Relaxed structures from a DFT study of the aqueous equilibrium [In(C6H5N3)(H2O)5]³⁺ ⇌ [In(C6H4N3)(H2O)5]²⁺ + H⁺; ligand, in any protonation state: benzotriazole

They can include metastable forms and fragments. Learned potentials proposed many of the starting structures.

A dissolved species (6 C, 15 H, 1 In, 3 N and 5 O atoms, charge +3, singlet), relaxed in B3LYP-D4 in a continuum of water:
30
pbc="F F F"
In -1.084 0.072 1.393
C 0.929 0.031 -1.178
C 1.321 -1.319 -1.216
C 2.204 -1.675 -2.224
C 2.689 -0.73 -3.17
C 2.307 0.602 -3.143
C 1.413 0.959 -2.122
N 0.811 2.134 -1.763
N 0.031 1.989 -0.715
N 0.088 0.737 -0.347
H 0.945 -2.045 -0.494
H 2.539 -2.711 -2.298
H 3.383 -1.071 -3.942
H 2.673 1.332 -3.866
O -1.897 -1.707 0.368
O -2.255 -0.553 3.161
O -2.914 1.159 0.774
O 0.541 -1.087 2.346
O -0.504 1.808 2.636
H 0.899 3.055 -2.198
H -2.022 -2.49 0.933
H -1.42 -2.014 -0.423
H -3.221 -0.514 3.047
H -2.056 -1.446 3.495
H -3.348 0.793 -0.017
H -2.784 2.108 0.595
H 1.219 -1.435 1.741
H 1.025 -0.602 3.039
H -1.074 1.956 3.412
H -0.44 2.665 2.178

A dissolved species (6 C, 17 H, 1 In, 3 N and 6 O atoms, charge +3, singlet), relaxed in B3LYP-D4 in a continuum of water:
33
pbc="F F F"
In 0.591 -1.281 0.796
C -0.547 2.717 -0.67
C -1.166 3.601 -1.568
C -1.791 3.013 -2.657
C -1.802 1.604 -2.851
C -1.19 0.733 -1.964
C -0.554 1.318 -0.854
N 0.139 0.792 0.213
N 0.548 1.749 1.001
N 0.151 2.893 0.492
H -1.152 4.68 -1.411
H -2.291 3.648 -3.391
H -2.31 1.2 -3.729
H -1.196 -0.345 -2.116
O -0.747 -1.121 2.654
O 0.777 -2.053 -1.345
O 2.784 -1.164 0.148
O 1.012 -3.298 1.541
O -1.503 -2.138 0.32
O 1.893 -0.295 2.489
H 1.7 0.66 2.543
H -1.682 -1.252 2.421
H 3.361 -1.008 0.914
H 1.199 -1.431 -1.962
H 0.829 -3.422 2.49
H -1.986 -1.681 -0.39
H 0.381 3.764 0.975
H 1.738 -0.65 3.381
H 1.926 -3.601 1.397
H 3.146 -1.937 -0.317
H -0.048 -2.331 -1.777
H -0.701 -0.283 3.146
H -1.508 -3.081 0.079

A dissolved species (6 C, 15 H, 1 In, 3 N and 5 O atoms, charge +3, singlet), relaxed in B3LYP-D4 in a continuum of water:
30
pbc="F F F"
In 1.509 -0.272 -0.704
C -2.753 0.47 0.041
C -3.858 0.61 0.895
C -3.598 0.448 2.247
C -2.294 0.16 2.738
C -1.205 0.022 1.894
C -1.458 0.183 0.52
N -0.647 0.122 -0.591
N -1.34 0.346 -1.674
N -2.588 0.552 -1.314
H -4.854 0.832 0.512
H -4.418 0.545 2.962
H -2.154 0.044 3.815
H -0.204 -0.2 2.264
O 1.976 1.06 0.997
O 1.284 -1.744 -2.341
O 3.676 -0.684 -0.841
O 1.802 1.332 -2.202
O 1.362 -1.958 0.713
H -3.29 0.744 -2.032
H 2.776 1.603 0.883
H 1.268 1.669 1.273
H 0.593 -1.549 -3
H 2.098 -1.921 -2.844
H 4.096 -0.966 -0.009
H 4.209 0.059 -1.176
H 2.279 2.117 -1.881
H 2.248 1.06 -3.024
H 1.613 -2.825 0.345
H 1.871 -1.855 1.536

A dissolved species (6 C, 15 H, 1 In, 3 N and 5 O atoms, charge +3, singlet), relaxed in B3LYP-D4 in a continuum of water:
30
pbc="F F F"
In -1.168 -0.17 -1.207
C 1.19 0.207 0.994
C 0.906 -0.845 1.883
C 1.746 -0.963 2.979
C 2.836 -0.075 3.195
C 3.125 0.963 2.324
C 2.272 1.083 1.215
N 2.211 1.95 0.16
N 1.212 1.675 -0.649
N 0.588 0.633 -0.169
H 0.07 -1.524 1.714
H 1.57 -1.761 3.703
H 3.463 -0.219 4.078
H 3.958 1.649 2.482
O -2.028 1.849 -1.491
O -2.919 -0.968 -2.306
O -0.426 -2.241 -1.037
O -0.198 -0.052 -3.192
O -2.325 -0.504 0.651
H 2.823 2.741 -0.053
H -2.758 2.071 -0.886
H -2.352 2.036 -2.39
H -3.188 -1.869 -2.05
H -3.721 -0.419 -2.244
H -0.181 -2.663 -1.88
H -1.028 -2.86 -0.587
H 0.363 0.728 -3.358
H -0.81 -0.111 -3.946
H -3.261 -0.241 0.603
H -1.968 -0.1 1.463

A dissolved species (6 C, 17 H, 1 In, 3 N and 6 O atoms, charge +3, singlet), relaxed in B3LYP-D4 in a continuum of water:
33
pbc="F F F"
In -1.238 1.03 -0.046
C 2.272 -1.516 -0.841
C 3.256 -2.451 -0.482
C 3.225 -2.88 0.835
C 2.258 -2.403 1.764
C 1.289 -1.479 1.408
C 1.309 -1.037 0.073
N 0.525 -0.152 -0.631
N 0.938 -0.067 -1.866
N 1.971 -0.867 -2.006
H 3.993 -2.811 -1.2
H 3.964 -3.608 1.176
H 2.287 -2.778 2.789
H 0.552 -1.108 2.12
O -2.734 -0.281 -1.186
O -0.101 3.056 -0.113
O -2.038 -0.533 1.465
O -0.345 1.463 1.995
O -1.289 1.659 -2.297
O -2.974 2.312 0.329
H -2.671 -1.238 -1.026
H -1.285 2.618 -2.454
H 0.708 3.015 -0.652
H -1.658 -1.421 1.352
H -0.198 2.408 2.169
H -3.833 1.861 0.246
H -0.487 1.315 -2.736
H -3.002 -0.657 1.428
H -2.666 -0.158 -2.148
H -0.859 1.11 2.74
H 2.433 -0.935 -2.915
H -0.625 3.783 -0.491
H -2.978 2.751 1.199

A dissolved species (6 C, 19 H, 1 In, 3 N and 7 O atoms, charge +3, singlet), relaxed in B3LYP-D4 in a continuum of water:
36
pbc="F F F"
In -0.645 -1.217 -0.632
C 1.755 2.406 0.366
C 2.156 3.432 1.236
C 1.527 3.454 2.472
C 0.54 2.497 2.836
C 0.144 1.486 1.975
C 0.773 1.457 0.716
N 0.643 0.618 -0.364
N 1.459 0.98 -1.311
N 2.126 2.04 -0.898
H 2.916 4.161 0.953
H 1.798 4.229 3.193
H 0.083 2.565 3.826
H -0.609 0.747 2.248
O 1.002 -1.914 0.994
O -2.726 -1.99 -1.3
O -0.616 -3.498 -0.747
O -2.271 0.545 -0.376
O 1.271 -1.871 -1.82
O -1.646 -1.475 1.379
O -0.97 -0.313 -2.742
H 2.818 2.471 -1.514
H 1.893 -1.938 0.608
H 1.078 -1.351 1.782
H -2.754 -2.471 -2.144
H -3.349 -1.25 -1.392
H -1.394 -3.916 -0.341
H 0.155 -3.89 -0.303
H -2.165 1.24 -1.046
H -2.277 1.007 0.478
H 1.072 -2.428 -2.592
H 1.753 -1.102 -2.172
H -2.617 -1.503 1.337
H -1.379 -2.282 1.852
H -0.164 0.004 -3.184
H -1.383 -0.93 -3.37

A dissolved species with 12 outer waters (6 C, 39 H, 1 In, 3 N and 17 O atoms, charge +3, singlet), relaxed in B3LYP-D4 in a continuum of water:
66
pbc="F F F"
In 0.068 -0.236 0.064
C -4.057 0.941 1.154
C -5.059 1.225 2.098
C -4.71 1.037 3.426
C -3.417 0.581 3.81
C -2.429 0.303 2.88
C -2.772 0.495 1.528
N -2.072 0.322 0.359
N -2.833 0.622 -0.66
N -4.012 0.992 -0.21
H -6.049 1.57 1.797
H -5.447 1.24 4.206
H -3.204 0.447 4.872
H -1.44 -0.049 3.17
O 0.544 1.192 1.679
O -0.594 -1.879 -1.193
O 2.244 -0.406 -0.375
O 0.178 1.347 -1.504
O 0.174 -1.775 1.646
H -4.761 1.271 -0.892
H 1.176 0.798 2.328
H 0.85 2.111 1.444
H -1.146 -1.585 -1.977
H 0.087 -2.533 -1.513
H 2.783 -0.919 0.308
H 2.616 0.509 -0.435
H 1.063 1.79 -1.422
H 0.168 0.976 -2.435
H 0.663 -2.587 1.328
H 0.709 -1.432 2.403
O 1.686 -3.794 0.745
H 1.606 -3.831 -0.239
H 1.569 -4.701 1.065
O -2.07 -0.822 -3.116
H -2.423 -0.153 -2.496
H -1.315 -0.383 -3.566
O 1.987 -0.486 3.232
H 2.216 -0.525 4.172
H 2.712 -0.94 2.736
O 1.17 3.67 0.908
H 1.285 4.374 1.565
H 0.315 3.848 0.437
O 6.184 -2.298 1.142
H 6.713 -1.491 1.252
H 6.428 -2.629 0.263
O 0.354 0.243 -3.918
H 0.599 0.823 -4.655
H 1.14 -0.329 -3.735
O -1.165 3.621 -0.475
H -1.344 4.296 -1.147
H -0.869 2.833 -0.976
O 1.327 -3.569 -1.965
H 1.106 -4.29 -2.575
H 1.849 -2.906 -2.48
O 2.421 -1.318 -3.001
H 3.311 -1.24 -3.377
H 2.48 -0.957 -2.086
O -5.977 1.716 -1.981
H -5.776 2.531 -2.47
H -6.133 1.049 -2.67
O 2.658 2.233 -0.846
H 3.299 2.68 -1.419
H 2.34 2.899 -0.192
O 3.502 -1.832 1.421
H 4.468 -2.01 1.305
H 3.026 -2.678 1.261

A dissolved species with 12 outer waters (6 C, 43 H, 1 In, 3 N and 19 O atoms, charge +3, singlet), relaxed in B3LYP-D4 in a continuum of water:
72
pbc="F F F"
In 0.149 -0.409 -0.124
C 1.409 3.546 1.49
C 1.508 4.523 2.495
C 0.962 4.187 3.723
C 0.345 2.926 3.945
C 0.247 1.965 2.952
C 0.792 2.294 1.695
N 0.887 1.621 0.493
N 1.509 2.369 -0.379
N 1.823 3.509 0.19
H 1.989 5.484 2.31
H 1.008 4.905 4.545
H -0.064 2.71 4.935
H -0.22 1.003 3.141
O 0.982 -1.004 1.954
O -1.673 -0.617 -1.488
O -0.364 -2.556 -0.224
O -1.986 3.308 -0.566
O 2.23 -1.218 -0.658
O -1.612 0.102 1.2
O 0.676 0.508 -2.265
H 2.332 4.237 -0.367
H 1.71 -1.666 1.918
H 0.272 -1.398 2.511
H -1.419 -0.997 -2.354
H -2.289 0.144 -1.64
H -1.227 -2.76 0.232
H 0.291 -3.257 0.018
H -1.389 3.293 -1.357
H -2.35 4.205 -0.536
H 2.134 -1.936 -1.344
H 2.793 -0.527 -1.085
H -2.509 -0.115 0.839
H -1.574 -0.412 2.041
H 1.638 0.692 -2.359
H 0.467 -0.21 -2.913
O -0.437 2.998 -2.789
H -1.02 2.905 -3.557
H -0.061 2.098 -2.643
O -3.902 -5.388 0.767
H -4.661 -5.52 1.357
H -4.252 -5.559 -0.122
O -0.159 -1.707 -3.567
H 0.482 -2.373 -3.227
H -0.225 -1.851 -4.523
O -2.694 -2.947 1.036
H -3.173 -3.803 0.927
H -3.299 -2.237 0.74
O -1.344 -1.822 3.119
H -1.896 -2.391 2.528
H -1.706 -1.899 4.014
O -3.537 1.316 -1.527
H -3.075 2.115 -1.157
H -3.983 1.607 -2.335
O 3.437 0.745 -2.116
H 3.726 1.576 -1.707
H 4.114 0.52 -2.773
O -4.138 -0.56 0.38
H -4.792 -0.257 1.029
H -4.149 0.107 -0.345
O 1.493 -4.488 0.097
H 2.163 -4.081 0.694
H 1.273 -5.355 0.47
O 3.077 -2.735 1.46
H 3.125 -2.163 0.662
H 3.956 -2.723 1.868
O 3.141 5.428 -1.279
H 2.835 5.475 -2.199
H 4.098 5.276 -1.346
O 1.822 -3.265 -2.366
H 2.569 -3.577 -2.899
H 1.713 -3.921 -1.64

A dissolved species (6 C, 14 H, 1 In, 3 N and 5 O atoms, charge +2, singlet), relaxed in B3LYP-D4 in a continuum of water:
29
pbc="F F F"
In -0.61 1.015 -1.565
C 0.384 -1.861 1.638
C 1.009 -2.229 2.839
C 1.749 -1.236 3.462
C 1.869 0.072 2.915
C 1.251 0.434 1.729
C 0.493 -0.565 1.091
N -0.244 -0.577 -0.072
N -0.768 -1.757 -0.261
N -0.407 -2.527 0.743
H 0.914 -3.235 3.25
H 2.26 -1.461 4.401
H 2.469 0.81 3.451
H 1.342 1.434 1.308
O -2.831 0.603 -1.249
O -0.48 -0.672 -3.089
O -0.723 2.582 0.06
O -0.889 2.496 -2.95
O 1.636 1.318 -1.587
H -3.389 1.151 -1.828
H 2.186 0.521 -1.495
H -0.868 -0.446 -3.952
H -0.985 2.273 0.945
H -1.245 2.116 -3.767
H -0.725 -3.498 0.771
H -0.89 -1.515 -2.827
H 1.945 1.761 -2.397
H -1.334 3.307 -0.159
H -3.117 -0.314 -1.406

A dissolved species (6 C, 16 H, 1 In, 3 N and 6 O atoms, charge +2, singlet), relaxed in B3LYP-D4 in a continuum of water:
32
pbc="F F F"
In 0.142 -1.067 -1.046
C -0.196 1.042 2.739
C -0.333 2.193 3.541
C -0.459 3.407 2.885
C -0.451 3.49 1.465
C -0.316 2.367 0.662
C -0.186 1.131 1.326
N -0.039 -0.155 0.892
N 0.035 -0.959 1.971
N -0.056 -0.28 3.078
H -0.341 2.123 4.631
H -0.567 4.327 3.465
H -0.555 4.471 0.995
H -0.315 2.436 -0.425
O 1.404 0.523 -2.089
O -1.269 0.483 -2.025
O 0.454 -2.229 -2.888
O 2.423 -1.545 -0.729
O -1.957 -2.031 -1.062
O 0.155 -3.023 0.246
H 2.322 0.515 -1.766
H 1.084 1.435 -1.989
H -2.174 0.496 -1.669
H -1.366 0.383 -2.987
H -0.342 -2.692 -3.203
H 0.783 -1.707 -3.642
H 2.65 -1.67 0.208
H 2.711 -2.361 -1.173
H -1.918 -2.977 -0.844
H -2.462 -1.96 -1.889
H 0.174 -2.615 1.151
H 0.965 -3.553 0.17

A dissolved species (6 C, 14 H, 1 In, 3 N and 5 O atoms, charge +2, singlet), relaxed in B3LYP-D4 in a continuum of water:
29
pbc="F F F"
In -0.959 0.517 -1.365
C 1.022 -0.648 2.447
C 2.105 -1.136 3.195
C 3.243 -1.452 2.469
C 3.31 -1.291 1.057
C 2.24 -0.81 0.32
C 1.079 -0.487 1.046
N -0.146 0.003 0.662
N -0.916 0.142 1.705
N -0.241 -0.238 2.771
H 2.047 -1.256 4.277
H 4.12 -1.836 2.995
H 4.236 -1.558 0.543
H 2.281 -0.683 -0.762
O -2.878 0.767 -0.204
O -1.741 -1.588 -1.583
O 0.726 0.255 -2.5
O -2.344 1.137 -3.051
O -0.651 2.715 -0.955
H -0.687 -0.199 3.689
H -2.701 0.728 0.757
H -3.345 1.605 -0.365
H -2.709 -1.678 -1.569
H -1.44 -2.043 -2.388
H 0.508 0.423 -3.43
H -2.616 0.401 -3.626
H -1.959 1.805 -3.644
H -1.467 3.237 -0.861
H -0.118 3.171 -1.629

A dissolved species (6 C, 14 H, 1 In, 3 N and 5 O atoms, charge +2, singlet), relaxed in B3LYP-D4 in a continuum of water:
29
pbc="F F F"
In 0.666 1.489 0.64
C -0.577 -2.444 -1.033
C -1.538 -3.398 -1.402
C -2.859 -3.036 -1.186
C -3.218 -1.778 -0.627
C -2.269 -0.837 -0.263
C -0.925 -1.194 -0.478
N 0.257 -0.532 -0.244
N 1.264 -1.277 -0.608
N 0.789 -2.412 -1.078
H -1.257 -4.36 -1.83
H -3.653 -3.736 -1.453
H -4.276 -1.553 -0.481
H -2.533 0.129 0.166
O 0.834 0.554 2.687
O 1.012 2.338 -1.431
O 2.809 0.795 0.482
O 1.628 3.345 1.505
O -1.252 2.175 0.845
H 1.436 -3.128 -1.415
H 1.731 0.531 3.062
H 0.272 0.971 3.362
H 1.934 2.578 -1.624
H 0.484 3.132 -1.625
H 3.384 1.396 -0.021
H 2.842 -0.067 0.019
H 2.503 3.204 1.905
H 1.746 4.065 0.862
H -1.235 3.048 1.265

A dissolved species (6 C, 14 H, 1 In, 3 N and 5 O atoms, charge +2, singlet), relaxed in B3LYP-D4 in a continuum of water:
29
pbc="F F F"
In -1.52 0.297 0.548
C 2.773 -0.321 0.242
C 3.967 -0.658 -0.428
C 3.861 -1.02 -1.761
C 2.604 -1.05 -2.428
C 1.421 -0.722 -1.783
C 1.526 -0.354 -0.428
N 0.611 0.025 0.51
N 1.264 0.27 1.664
N 2.544 0.073 1.536
H 4.929 -0.633 0.089
H 4.76 -1.289 -2.321
H 2.575 -1.341 -3.481
H 0.458 -0.745 -2.295
O -2.041 -0.195 -1.54
O -1.443 2.426 -0.116
O -1.974 -1.836 0.998
O -3.672 0.626 0.939
O -1.175 0.735 2.718
H -2.391 0.545 -2.066
H -2.677 -0.926 -1.639
H -0.598 2.874 0.066
H -2.137 2.998 0.256
H -1.246 -2.323 1.423
H -2.757 -1.979 1.558
H -4.158 1.066 0.219
H -3.877 1.124 1.75
H -0.182 0.708 2.762
H -1.445 1.625 3.005

A dissolved species (6 C, 14 H, 1 In, 3 N and 5 O atoms, charge +2, singlet), relaxed in B3LYP-D4 in a continuum of water:
29
pbc="F F F"
In -0.154 -1.384 -0.897
C 1.071 2.548 0.502
C 1.03 3.667 1.36
C 0.124 3.623 2.408
C -0.726 2.5 2.612
C -0.697 1.393 1.778
C 0.223 1.434 0.712
N 0.533 0.56 -0.29
N 1.499 1.115 -1.05
N 1.838 2.29 -0.606
H 1.684 4.525 1.198
H 0.056 4.467 3.099
H -1.423 2.516 3.454
H -1.349 0.533 1.936
O 1.226 -1.054 -2.625
O -1.592 -1.834 0.722
O 1.337 -2.514 0.317
O -1.841 -0.576 -2.104
O -0.693 -3.311 -1.841
H 1.93 -1.716 -2.733
H 1.668 -0.201 -2.362
H -2.502 -2.019 0.428
H -1.339 -2.569 1.308
H 2.139 -2.011 0.543
H 1.645 -3.345 -0.085
H -2.252 0.228 -1.741
H -2.57 -1.197 -2.282
H -0.083 -3.61 -2.539
H -0.783 -4.059 -1.223

A dissolved species (6 C, 14 H, 1 In, 3 N and 5 O atoms, charge +2, singlet), relaxed in B3LYP-D4 in a continuum of water:
29
pbc="F F F"
In 0.639 0.735 1.82
C -1.289 -0.414 -1.773
C -2.324 -0.548 -2.728
C -2.031 -1.273 -3.868
C -0.747 -1.862 -4.081
C 0.275 -1.74 -3.159
C -0.008 -1.002 -1.986
N 0.76 -0.702 -0.907
N -0.025 0.013 -0.118
N -1.251 0.218 -0.571
H -3.305 -0.097 -2.566
H -2.799 -1.403 -4.635
H -0.577 -2.424 -5.002
H 1.257 -2.19 -3.321
O 1.519 2.637 1.086
O 2.47 -0.411 1.277
O 1.275 1.517 3.759
O -0.077 -1.061 2.924
O -1.425 1.576 1.87
H 1.081 3.445 1.407
H 1.546 2.715 0.115
H 3.293 0.106 1.241
H 2.287 -0.719 0.353
H 2.141 1.965 3.769
H 1.294 0.862 4.48
H -0.769 -0.883 3.585
H 0.612 -1.571 3.385
H -1.988 1.277 2.605
H -1.836 1.233 1.037

A dissolved species (6 C, 14 H, 1 In, 3 N and 5 O atoms, charge +2, singlet), relaxed in B3LYP-D4 in a continuum of water:
29
pbc="F F F"
In -1.567 0.632 0.479
C 2.221 -1.443 -0.585
C 3.582 -1.46 -0.932
C 4.194 -0.22 -1.025
C 3.489 0.993 -0.785
C 2.147 1.009 -0.443
C 1.516 -0.245 -0.346
N 0.228 -0.61 -0.038
N 0.111 -1.907 -0.073
N 1.282 -2.418 -0.396
H 4.116 -2.393 -1.116
H 5.252 -0.167 -1.292
H 4.029 1.939 -0.875
H 1.597 1.931 -0.258
O -2.195 0.594 -1.695
O -2.577 -1.383 0.604
O -1.178 0.212 2.664
O -3.626 1.364 1.067
O -0.74 2.505 0.438
H -1.936 -2.085 0.369
H 1.385 -3.432 -0.474
H -2.976 0.045 -1.884
H -2.396 1.474 -2.058
H -3.326 -1.488 -0.008
H -1.863 -0.318 3.107
H -1.072 1.015 3.202
H -3.996 2.025 0.456
H -4.307 0.675 1.152
H -1.393 3.152 0.746

A dissolved species (6 C, 16 H, 1 In, 3 N and 6 O atoms, charge +2, singlet), relaxed in B3LYP-D4 in a continuum of water:
32
pbc="F F F"
In -0.07 -1.208 1.716
C 0.425 1.745 -1.399
C 0.845 2.966 -1.967
C 0.538 3.165 -3.3
C -0.167 2.189 -4.066
C -0.587 0.985 -3.527
C -0.275 0.782 -2.171
N -0.505 -0.232 -1.299
N 0.006 0.085 -0.109
N 0.566 1.254 -0.134
H 1.382 3.707 -1.374
H 0.839 4.094 -3.79
H -0.38 2.404 -5.115
H -1.127 0.238 -4.11
O 0.442 0.897 2.659
O 2.313 -1.083 1.713
O -0.005 -2.423 3.354
O -2.054 -0.157 2.347
O 0.822 -2.889 0.366
O -1.804 -2.17 0.434
H -1.012 -1.114 -1.41
H 1.198 0.849 3.268
H 0.735 1.465 1.915
H 2.675 -1.313 2.585
H 2.668 -0.2 1.515
H -0.639 -2.104 4.014
H -1.858 0.554 2.981
H -2.7 -0.734 2.787
H 1.781 -2.933 0.519
H 0.484 -3.782 0.547
H -1.823 -3.141 0.404
H -2.711 -1.895 0.648

A dissolved species (6 C, 14 H, 1 In, 3 N and 5 O atoms, charge +2, singlet), relaxed in B3LYP-D4 in a continuum of water:
29
pbc="F F F"
In 1.433 -0.107 1.003
C -1.968 0.455 -1.811
C -3.256 0.164 -2.288
C -3.96 -0.793 -1.573
C -3.412 -1.439 -0.429
C -2.141 -1.151 0.041
C -1.418 -0.181 -0.678
N -0.16 0.347 -0.51
N 0.079 1.23 -1.439
N -0.98 1.308 -2.218
H -3.67 0.662 -3.165
H -4.968 -1.064 -1.895
H -4.017 -2.185 0.09
H -1.712 -1.639 0.916
O 2.306 -1.625 -0.414
O 0.427 -1.422 2.207
O 0.863 1.744 2.173
O 3.374 -0.23 2.163
O 2.63 1.326 -0.273
H 1.026 -1.742 2.899
H 3.092 -1.327 -0.903
H 4.17 -0.009 1.648
H 3.019 2.067 0.222
H 1.503 2.476 2.127
H 2.048 1.727 -0.951
H 2.554 -2.469 0.001
H 0.715 1.578 3.12
H -0.978 1.955 -3.009
H 3.402 0.344 2.948

A dissolved species with 12 outer waters (6 C, 38 H, 1 In, 3 N and 17 O atoms, charge +2, singlet), relaxed in B3LYP-D4 in a continuum of water:
65
pbc="F F F"
In -0.412 0.781 0.113
C -2.429 -3.179 0.059
C -3.385 -4.105 0.507
C -4.333 -3.614 1.393
C -4.337 -2.258 1.822
C -3.394 -1.345 1.377
C -2.429 -1.832 0.478
N -1.353 -1.237 -0.137
N -0.724 -2.108 -0.871
N -1.349 -3.263 -0.774
H -3.376 -5.144 0.177
H -5.102 -4.288 1.778
H -5.109 -1.932 2.522
H -3.387 -0.304 1.701
O 0.198 0.02 2.166
O -0.838 1.189 -2.005
O 1.546 -0.143 -0.424
O 0.788 2.677 0.372
O -2.075 1.773 0.909
H -0.917 -4.067 -1.248
H 1.146 0.273 2.367
H -0.348 0.509 2.831
H -0.291 0.652 -2.656
H -0.731 2.13 -2.311
H 2.196 0.557 -0.689
H 1.615 -0.856 -1.113
H 0.938 2.894 1.335
H 1.674 2.603 -0.07
H -2.127 2.663 0.528
O 0.686 -0.001 -3.812
H 1.302 0.762 -3.856
H 1.187 -0.73 -3.381
O -1.334 1.863 3.42
H -1.762 1.912 2.507
H -2.044 1.852 4.077
O 0.983 -4.457 -1.756
H 1.361 -5.24 -2.182
H 1.327 -4.457 -0.824
O -0.364 3.66 -2.966
H -0.98 4.006 -3.629
H -0.411 4.274 -2.186
O 1.845 -4.221 0.805
H 1.24 -3.659 1.353
H 2.695 -3.756 0.815
O 2.025 2.462 -3.589
H 2.54 2.921 -4.27
H 1.208 3.001 -3.453
O 1.02 3.158 2.995
H 1.1 4.068 3.317
H 0.145 2.819 3.308
O 0.123 -2.783 2.379
H 0.14 -1.802 2.321
H 0.308 -2.981 3.309
O -0.435 4.968 -0.618
H 0.174 5.714 -0.508
H 0.013 4.203 -0.189
O 2.954 2.061 -1.086
H 3.888 2.278 -0.947
H 2.741 2.265 -2.034
O 2.638 0.921 2.781
H 2.266 1.818 2.934
H 3.184 1.008 1.985
O 2.002 -1.974 -2.376
H 1.636 -2.882 -2.228
H 2.947 -2.094 -2.553

A dissolved species with 12 outer waters (6 C, 40 H, 1 In, 3 N and 18 O atoms, charge +2, singlet), relaxed in B3LYP-D4 in a continuum of water:
68
pbc="F F F"
In -0.175 0.491 -1.039
C 0.065 2.087 3.019
C 0.48 3.041 3.97
C 1.029 4.215 3.481
C 1.164 4.45 2.084
C 0.758 3.52 1.139
C 0.205 2.322 1.631
N -0.277 1.197 1.021
N -0.671 0.344 1.973
N -0.487 0.843 3.167
H 0.372 2.854 5.04
H 1.367 4.985 4.179
H 1.6 5.395 1.75
H 0.858 3.707 0.071
O 1.299 1.86 -1.919
O -1.689 1.913 -1.88
O -0.052 -0.591 -2.977
O 1.501 -0.796 -0.407
O -1.938 -0.799 -0.6
O -1.166 -2.399 1.414
H 2.152 1.871 -1.418
H 0.967 2.791 -2.046
H -2.474 1.895 -1.262
H -2.004 1.555 -2.753
H -0.305 -1.543 -2.897
H -0.714 -0.195 -3.597
H 1.598 -0.986 0.569
H 1.591 -1.684 -0.88
H -1.714 -1.551 0.006
H -2.422 -1.155 -1.394
H -0.967 -1.486 1.741
H -0.3 -2.864 1.375
O 0.584 -1.361 4.459
H 0.066 -0.564 4.181
H -0.056 -2.089 4.457
O -0.846 -3.254 -2.775
H -0.748 -3.921 -3.472
H -1.259 -3.717 -1.995
O 1.691 -3.18 -1.472
H 0.848 -3.287 -1.961
H 1.546 -3.615 -0.601
O 1.289 -3.766 1.197
H 1.842 -3.053 1.582
H 1.461 -4.557 1.731
O 2.159 -1.321 2.147
H 1.578 -1.352 2.944
H 2.751 -0.542 2.286
O -3.603 1.451 -0.066
H -3.428 1.912 0.769
H -3.176 0.575 0.034
O -3.148 -1.664 -2.846
H -2.466 -2.341 -3.046
H -3.995 -2.134 -2.806
O 3.458 1.199 -0.446
H 4.294 1.078 -0.922
H 2.991 0.335 -0.503
O -2.239 0.555 -4.126
H -2.789 -0.213 -3.84
H -2.538 0.812 -5.01
O -0.041 4.149 -2.281
H -0.823 3.563 -2.195
H -0.059 4.464 -3.198
O -1.956 -4.376 -0.581
H -1.873 -3.725 0.142
H -2.909 -4.526 -0.676
O 3.588 1.018 2.331
H 3.648 1.189 1.363
H 4.506 0.971 2.637
